Relaxed point defects in TbNi2GeP (I4mm)

Each is one defect in a periodic cell, named by the atoms that it adds and removes. Nearby atoms may have rearranged, and its site needn't be the most stable one. Unless it was free, the lattice is the bulk crystal's, which may come from another functional.

One interstitial H atom (Ge2HNi4P2Tb2), relaxed in r2SCAN with the lattice free:
11
Lattice="0 0 9.6231 1.9777 -1.9893 -14.4346 3.9662 3.9892 0" pbc="T T T"
Ge 1.974 -1.93 -10.77
Ni 1.98 -0.034 -7.192
Ni 3.964 1.96 -7.175
H 3.964 1.96 -5.617
Ni 1.98 -0.034 -2.478
Ni 3.963 1.96 -2.405
Tb 3.98 3.949 0.105
P 1.996 1.949 1.332
Tb 1.97 1.961 4.917
P 3.953 3.961 6.144
Ge 1.987 1.861 8.476
